Relaxed structures: Pb2Bi2S3Po2

In Pb2Bi2S3Po2, one Po atom in 8 was replaced by P, Se or Sb. All runs used one cell of 36 atoms, in which the atoms and the lattice relaxed.

P substituting for Po in Pb2Bi2S3Po2 (P-3m1), 1 in 8, relaxed in r2SCAN+rVV10:
{"group": "P3m1", "cell": {"a": 8.477, "c": 16.952}, "sites": [["Bi", "1b", "1/3", "2/3", 0.3023], ["Bi", "1b", "1/3", "2/3", 0.6922], ["Bi", "3d", 0.3105, 0.1552, 0.3101], ["Bi", "3d", 0.3329, 0.1665, 0.6985], ["P", "1a", 0, 0, 0.3958], ["Pb", "1a", 0, 0, 0.0995], ["Pb", "1c", "2/3", "1/3", 0.8997], ["Pb", "3d", 0.1685, 0.337, 0.9012], ["Pb", "3d", 0.5038, 0.0076, 0.104], ["Po", "1c", "2/3", "1/3", 0.587], ["Po", "3d", 0.0032, 0.5016, 0.4151], ["Po", "3d", 0.164, 0.3281, 0.5844], ["S", "1a", 0, 0, 0.799], ["S", "1b", "1/3", "2/3", 0.9958], ["S", "1c", "2/3", "1/3", 0.1938], ["S", "3d", 0.167, 0.334, 0.1991], ["S", "3d", 0.3305, 0.1653, 0.9993], ["S", "3d", 0.5012, 0.0024, 0.7999]]}

P substituting for Po in Pb2Bi2S3Po2 (P-3m1), 1 in 8, relaxed in rVV10:
{"group": "P3m1", "cell": {"a": 8.623, "c": 17.072}, "sites": [["Bi", "1b", "1/3", "2/3", 0.3039], ["Bi", "1b", "1/3", "2/3", 0.6893], ["Bi", "3d", 0.3108, 0.1554, 0.3121], ["Bi", "3d", 0.3323, 0.1661, 0.697], ["P", "1a", 0, 0, 0.3988], ["Pb", "1a", 0, 0, 0.1], ["Pb", "1c", "2/3", "1/3", 0.8988], ["Pb", "3d", 0.1685, 0.337, 0.9007], ["Pb", "3d", 0.5036, 0.0072, 0.1046], ["Po", "1c", "2/3", "1/3", 0.5845], ["Po", "3d", 0.0034, 0.5017, 0.418], ["Po", "3d", 0.1633, 0.3265, 0.5812], ["S", "1a", 0, 0, 0.7986], ["S", "1b", "1/3", "2/3", 0.9965], ["S", "1c", "2/3", "1/3", 0.196], ["S", "3d", 0.1672, 0.3344, 0.2], ["S", "3d", 0.3313, 0.1656, 0.9988], ["S", "3d", 0.5007, 0.0015, 0.7987]]}

Se substituting for Po in Pb2Bi2S3Po2 (P-3m1), 1 in 8, relaxed in r2SCAN+rVV10:
{"group": "P3m1", "cell": {"a": 8.51, "c": 17.004}, "sites": [["Bi", "1b", "1/3", "2/3", 0.3017], ["Bi", "1b", "1/3", "2/3", 0.6972], ["Bi", "3d", 0.3275, 0.1638, 0.3008], ["Bi", "3d", 0.3327, 0.1663, 0.7007], ["Pb", "1a", 0, 0, 0.099], ["Pb", "1c", "2/3", "1/3", 0.9001], ["Pb", "3d", 0.1673, 0.3346, 0.9007], ["Pb", "3d", 0.5008, 0.0015, 0.1002], ["Po", "1c", "2/3", "1/3", 0.5907], ["Po", "3d", 0.0007, 0.5003, 0.4115], ["Po", "3d", 0.1645, 0.329, 0.5889], ["S", "1a", 0, 0, 0.804], ["S", "1b", "1/3", "2/3", 0.0018], ["S", "1c", "2/3", "1/3", 0.2012], ["S", "3d", 0.0024, 0.5012, 0.8031], ["S", "3d", 0.1656, 0.3312, 0.1979], ["S", "3d", 0.3355, 0.1677, 0.0007], ["Se", "1a", 0, 0, 0.391]]}

Se substituting for Po in Pb2Bi2S3Po2 (P-3m1), 1 in 8, relaxed in rVV10:
{"group": "P3m1", "cell": {"a": 8.653, "c": 17.083}, "sites": [["Bi", "1b", "1/3", "2/3", 0.3039], ["Bi", "1b", "1/3", "2/3", 0.6931], ["Bi", "3d", 0.3272, 0.1636, 0.3039], ["Bi", "3d", 0.3322, 0.1661, 0.6982], ["Pb", "1a", 0, 0, 0.0994], ["Pb", "1c", "2/3", "1/3", 0.8991], ["Pb", "3d", 0.1672, 0.3345, 0.9001], ["Pb", "3d", 0.5007, 0.0015, 0.101], ["Po", "1c", "2/3", "1/3", 0.5867], ["Po", "3d", 0.0006, 0.5003, 0.4158], ["Po", "3d", 0.1637, 0.3273, 0.5843], ["S", "1a", 0, 0, 0.8025], ["S", "1b", "1/3", "2/3", 0.002], ["S", "1c", "2/3", "1/3", 0.2031], ["S", "3d", 0.0026, 0.5013, 0.801], ["S", "3d", 0.1659, 0.3318, 0.1998], ["S", "3d", 0.3351, 0.1675, 0.0007], ["Se", "1a", 0, 0, 0.3961]]}

Sb substituting for Po in Pb2Bi2S3Po2 (P-3m1), 1 in 8, relaxed in r2SCAN+rVV10:
{"group": "P3m1", "cell": {"a": 8.519, "c": 16.961}, "sites": [["Bi", "1b", "1/3", "2/3", 0.2983], ["Bi", "1b", "1/3", "2/3", 0.6946], ["Bi", "3d", 0.3228, 0.1614, 0.308], ["Bi", "3d", 0.3337, 0.1668, 0.6998], ["Pb", "1a", 0, 0, 0.1003], ["Pb", "1c", "2/3", "1/3", 0.9002], ["Pb", "3d", 0.1678, 0.3355, 0.9012], ["Pb", "3d", 0.5022, 0.0044, 0.1023], ["Po", "1c", "2/3", "1/3", 0.5879], ["Po", "3d", 0.0027, 0.5013, 0.4125], ["Po", "3d", 0.1657, 0.3314, 0.5869], ["S", "1a", 0, 0, 0.7989], ["S", "1b", "1/3", "2/3", 0.995], ["S", "1c", "2/3", "1/3", 0.1904], ["S", "3d", 0.1688, 0.3377, 0.1976], ["S", "3d", 0.3285, 0.1642, 0.9986], ["S", "3d", 0.5024, 0.0047, 0.8005], ["Sb", "1a", 0, 0, 0.4129]]}

Sb substituting for Po in Pb2Bi2S3Po2 (P-3m1), 1 in 8, relaxed in rVV10:
{"group": "P3m1", "cell": {"a": 8.666, "c": 17.077}, "sites": [["Bi", "1b", "1/3", "2/3", 0.3008], ["Bi", "1b", "1/3", "2/3", 0.6928], ["Bi", "3d", 0.3235, 0.1618, 0.3096], ["Bi", "3d", 0.3339, 0.167, 0.6976], ["Pb", "1a", 0, 0, 0.1005], ["Pb", "1c", "2/3", "1/3", 0.8997], ["Pb", "3d", 0.1674, 0.3349, 0.9008], ["Pb", "3d", 0.5026, 0.0052, 0.1031], ["Po", "1c", "2/3", "1/3", 0.585], ["Po", "3d", 0.0028, 0.5014, 0.4158], ["Po", "3d", 0.1651, 0.3301, 0.5835], ["S", "1a", 0, 0, 0.7979], ["S", "1b", "1/3", "2/3", 0.9958], ["S", "1c", "2/3", "1/3", 0.1924], ["S", "3d", 0.168, 0.3361, 0.1985], ["S", "3d", 0.3299, 0.165, 0.9983], ["S", "3d", 0.5013, 0.0026, 0.7993], ["Sb", "1a", 0, 0, 0.4155]]}
